Relaxed surfaces of RhSn (P6/mmm)

Miller indices refer to the conventional cell with roughly a = 5.5 Å, c = 4.4 Å. A slab's termination, or an adsorbate's site, needn't be the most stable one. Unless it was free, the lattice is the bulk crystal's, which may come from another functional.

A (30-31) slab (21 Rh and 21 Sn atoms), relaxed in r2SCAN with the first 18 atoms held:
42
Lattice="5.5831 0 0 2.7916 13.8086 0 0 0 24.1529" pbc="T T F"
Rh 2.792 8.077 10.189
Sn 5.583 8.077 10.189
Sn 5.583 0.891 10.944
Rh 1.396 3.192 10.944
Rh 4.187 3.192 10.944
Sn 2.792 5.493 10.944
Rh 2.792 12.116 11.699
Sn 5.583 12.116 11.699
Sn 5.583 4.929 12.454
Rh 4.187 7.231 12.454
Rh 6.979 7.231 12.454
Sn 2.792 9.532 12.454
Sn 2.792 2.346 13.209
Rh 5.583 2.346 13.209
Sn 5.583 8.968 13.964
Rh 4.187 11.269 13.964
Rh 6.979 11.269 13.964
Sn 2.792 13.571 13.964
Rh 5.583 13.804 7.194
Sn 2.792 13.805 7.328
Sn 5.583 11.264 7.736
Sn 2.791 6.755 7.825
Rh 4.271 8.959 8.11
Rh 6.896 8.959 8.11
Sn 5.583 4.003 8.741
Rh 2.79 4.259 8.676
Sn 2.792 1.587 9.244
Sn 2.792 10.704 9.374
Rh 4.217 12.981 9.466
Rh 6.949 12.981 9.466
Rh 5.583 6.378 14.693
Sn 2.791 6.512 14.691
Rh 4.123 1.523 15.35
Rh 1.461 1.523 15.351
Sn 5.583 3.757 15.58
Sn 5.584 12.98 15.569
Sn 2.791 10.48 16.15
Rh 5.583 10.277 16.208
Rh 1.473 5.578 16.772
Rh 4.11 5.579 16.771
Sn 2.792 3.266 16.901
Sn 5.585 7.782 17.054
